Relaxed structures: P21/m HfSe3(001) on Imma Ca3GeO(001)

3 cells of HfSe3(001) on 1 of Ca3GeO(001), with [1-10] along [100]; the film is strained by +2.9% and +0.8% in the plane and −0.5% along its normal. The learned potential PET-MAD placed the film on the substrate, for up to three pairs of terminations. DFT then relaxed up to 6 Å on each side of the interface, with the rest of the substrate held and the rest of the film rigid, and the same atoms of each slab alone.

The interface (42 Ca, 14 Ge, 18 Hf, 14 O and 54 Se atoms), relaxed in r2SCAN+rVV10:
142
Lattice="6.6392 0 0 0 9.3867 0 0 0 64" pbc="T T F"
Ca 4.457 0.013 7.299
Ca 4.457 4.687 7.297
Ca 0.166 7.039 8.325
O 6.435 4.721 8.496
O 6.436 9.357 8.497
Ca 0.059 2.347 8.573
Ge 3.386 2.349 8.642
Ge 3.425 7.038 8.709
Ca 1.782 4.759 9.991
Ca 1.78 9.321 9.991
Ca 5.142 4.851 10.384
Ca 5.141 9.226 10.384
Ca 3.326 2.346 11.639
Ge 0.031 2.348 11.844
Ge 0.076 7.042 11.847
O 3.329 0.014 11.876
O 3.329 4.678 11.876
Ca 3.241 7.04 12.055
Ca 1.66 0.205 13.514
Ca 4.979 0.205 13.514
Ca 1.66 4.488 13.514
Ca 4.979 4.488 13.514
Ca 0 7.04 14.896
O 0 0 15.182
Ge 3.32 2.347 15.173
O 0 4.693 15.182
Ge 3.32 7.04 15.191
Ca 0 2.347 15.468
Ca 1.66 4.899 16.849
Ca 4.979 4.899 16.849
Ca 1.66 9.181 16.849
Ca 4.979 9.181 16.849
Ca 3.32 2.347 18.231
O 3.32 0 18.517
Ge 0 2.347 18.526
O 3.32 4.693 18.517
Ge 0 7.04 18.508
Ca 3.32 7.04 18.803
Ca 1.66 0.205 20.185
Ca 4.979 0.205 20.185
Ca 1.66 4.488 20.185
Ca 4.979 4.488 20.185
Ca 0 7.04 21.566
Ge 3.32 2.347 21.843
O 0 0 21.852
O 0 4.693 21.852
Ge 3.32 7.04 21.861
Ca 0 2.347 22.139
Ca 1.66 4.899 23.52
Ca 4.979 4.899 23.52
Ca 1.66 9.181 23.52
Ca 4.979 9.181 23.52
Ca 3.309 2.341 25.044
Ge 0.043 2.337 25.138
O 3.344 4.721 25.131
Ge 0.031 7.038 25.098
O 3.342 9.357 25.132
Ca 3.3 7.041 25.312
Ca 5.204 4.671 26.75
Ca 5.19 9.382 26.786
Ca 1.804 0.025 27.081
Ca 1.809 4.665 27.064
Ge 3.612 2.348 28.127
Ge 3.532 7.062 28.231
O 6.612 4.67 28.526
O 6.607 9.377 28.557
Ca 0.312 2.353 28.977
Ca 0.353 7.021 29.057
Ca 4.59 4.758 29.865
Ca 4.648 0.07 29.963
Se 0.538 0.96 31.843
Se 4.898 2.575 31.92
Se 2.576 4.154 31.93
Se 0.562 5.602 31.895
Se 4.957 7.179 31.871
Se 2.493 8.869 31.856
Hf 2.666 1.807 33.418
Hf 4.898 4.884 33.438
Hf 0.451 7.971 33.424
Se 4.885 0.193 34.429
Se 2.69 6.466 34.446
Se 0.464 3.325 34.456
Se 1.562 0.201 35.342
Se 3.785 3.328 35.372
Se 6.007 6.439 35.371
Hf 6 1.76 36.368
Hf 1.574 4.889 36.368
Hf 3.787 8.018 36.368
Se 3.899 0.815 37.972
Se 1.463 2.715 37.97
Se 6.112 3.944 37.972
Se 3.676 5.844 37.97
Se 1.686 7.073 37.972
Se 5.889 8.973 37.97
Se 1.555 0.305 41.213
Se 6.199 1.53 41.228
Se 3.768 3.434 41.213
Se 1.773 4.659 41.228
Se 5.981 6.563 41.213
Se 3.986 7.788 41.228
Hf 1.663 2.479 42.825
Hf 3.876 5.608 42.825
Hf 6.089 8.737 42.825
Se 3.88 0.914 43.794
Se 6.093 4.043 43.794
Se 1.667 7.172 43.794
Se 0.562 0.912 44.76
Se 2.775 4.041 44.76
Se 4.988 7.17 44.76
Hf 4.987 2.476 45.731
Hf 0.561 5.605 45.731
Hf 2.774 8.734 45.731
Se 4.876 0.302 47.334
Se 2.885 1.532 47.335
Se 0.45 3.431 47.334
Se 5.098 4.66 47.335
Se 2.663 6.56 47.334
Se 0.672 7.789 47.335
Se 0.542 1.022 50.576
Se 5.186 2.247 50.592
Se 2.755 4.151 50.576
Se 0.76 5.376 50.592
Se 4.968 7.28 50.576
Se 2.973 8.505 50.592
Hf 5.076 0.066 52.189
Hf 0.65 3.195 52.189
Hf 2.863 6.324 52.189
Se 2.865 1.632 53.161
Se 5.078 4.761 53.161
Se 0.652 7.89 53.161
Se 6.186 1.629 54.122
Se 1.76 4.758 54.122
Se 3.973 7.887 54.122
Hf 1.754 0.069 55.106
Hf 3.967 3.197 55.106
Hf 6.18 6.326 55.106
Se 3.815 0.955 56.696
Se 1.904 2.324 56.686
Se 6.029 4.084 56.696
Se 4.117 5.453 56.686
Se 1.602 7.213 56.696
Se 6.33 8.582 56.686

The strained slab of P21/m HfSe3(001) alone (18 Hf and 54 Se atoms), relaxed in r2SCAN+rVV10:
72
Lattice="6.6392 0 0 0 9.3867 0 0 0 38.4" pbc="T T F"
Se 0.647 0.876 6.794
Se 4.773 2.631 6.791
Se 2.861 4.005 6.795
Se 0.347 5.76 6.791
Se 5.074 7.134 6.794
Se 2.56 8.889 6.791
Hf 2.712 1.752 8.379
Hf 4.925 4.881 8.379
Hf 0.499 8.01 8.379
Se 4.925 0.188 9.355
Se 0.499 3.317 9.355
Se 2.712 6.446 9.355
Se 1.606 0.188 10.318
Se 3.819 3.317 10.318
Se 6.032 6.445 10.318
Hf 6.032 1.75 11.289
Hf 1.606 4.879 11.289
Hf 3.819 8.008 11.289
Se 3.93 0.805 12.893
Se 1.494 2.705 12.892
Se 6.143 3.934 12.893
Se 3.708 5.834 12.892
Se 1.717 7.063 12.893
Se 5.92 8.963 12.892
Se 1.587 0.296 16.134
Se 6.231 1.521 16.15
Se 3.8 3.425 16.134
Se 1.805 4.649 16.15
Se 6.013 6.553 16.134
Se 4.018 7.778 16.15
Hf 1.694 2.469 17.747
Hf 3.908 5.598 17.747
Hf 6.121 8.727 17.747
Se 3.911 0.905 18.715
Se 6.124 4.034 18.715
Se 1.698 7.162 18.715
Se 0.593 0.902 19.681
Se 2.806 4.031 19.681
Se 5.019 7.16 19.681
Hf 5.019 2.466 20.653
Hf 0.592 5.595 20.653
Hf 2.805 8.724 20.653
Se 4.907 0.293 22.255
Se 2.917 1.522 22.257
Se 0.481 3.421 22.255
Se 5.13 4.651 22.257
Se 2.694 6.55 22.255
Se 0.704 7.779 22.257
Se 0.573 1.012 25.498
Se 5.217 2.237 25.513
Se 2.786 4.141 25.498
Se 0.791 5.366 25.513
Se 4.999 7.27 25.498
Se 3.004 8.495 25.513
Hf 5.107 0.056 27.11
Hf 0.681 3.185 27.11
Hf 2.894 6.314 27.11
Se 2.896 1.622 28.083
Se 5.109 4.751 28.083
Se 0.683 7.88 28.083
Se 6.217 1.619 29.043
Se 1.791 4.748 29.043
Se 4.004 7.877 29.043
Hf 1.786 0.059 30.028
Hf 3.999 3.188 30.028
Hf 6.212 6.316 30.028
Se 3.847 0.946 31.617
Se 1.935 2.315 31.608
Se 6.06 4.074 31.617
Se 4.148 5.443 31.608
Se 1.634 7.203 31.617
Se 6.361 8.572 31.608
